Relaxed surfaces of NiBi2Tl (Pnma)

Miller indices refer to the conventional cell with roughly a = 8.9 Å, b = 4.1 Å, c = 11.6 Å. A slab's termination, or an adsorbate's site, needn't be the most stable one. Unless it was free, the lattice is the bulk crystal's, which may come from another functional.

A (101) slab (16 Bi, 8 Ni and 8 Tl atoms), relaxed in r2SCAN:
32
Lattice="4.0521 0 0 0 14.9052 0 0 0 28.8835" pbc="T T F"
Tl 3.039 2.951 7.418
Tl 3.039 8.604 8.615
Bi 1.013 11.414 8.607
Bi 1.013 5.362 8.966
Bi 1.013 2.37 10.136
Bi 3.039 13.917 10.074
Ni 3.039 4.113 10.184
Ni 3.039 11.186 10.323
Ni 1.013 12.508 11.09
Bi 1.013 9.761 11.279
Ni 1.013 4.701 11.602
Bi 3.039 6.427 11.633
Bi 3.039 3.424 12.799
Bi 3.039 12.285 12.799
Tl 1.013 0.159 12.86
Tl 1.013 5.84 14.412
Tl 3.039 9.066 14.471
Tl 3.039 14.746 16.024
Bi 1.013 2.62 16.085
Bi 1.013 11.481 16.085
Bi 1.013 8.478 17.25
Ni 3.039 10.204 17.281
Bi 3.039 5.144 17.604
Ni 3.039 2.398 17.794
Ni 1.013 3.719 18.56
Ni 1.013 10.792 18.699
Bi 3.039 12.536 18.747
Bi 1.013 0.988 18.81
Bi 3.039 9.543 19.918
Bi 3.039 3.491 20.276
Tl 1.013 6.301 20.269
Tl 1.013 11.955 21.466
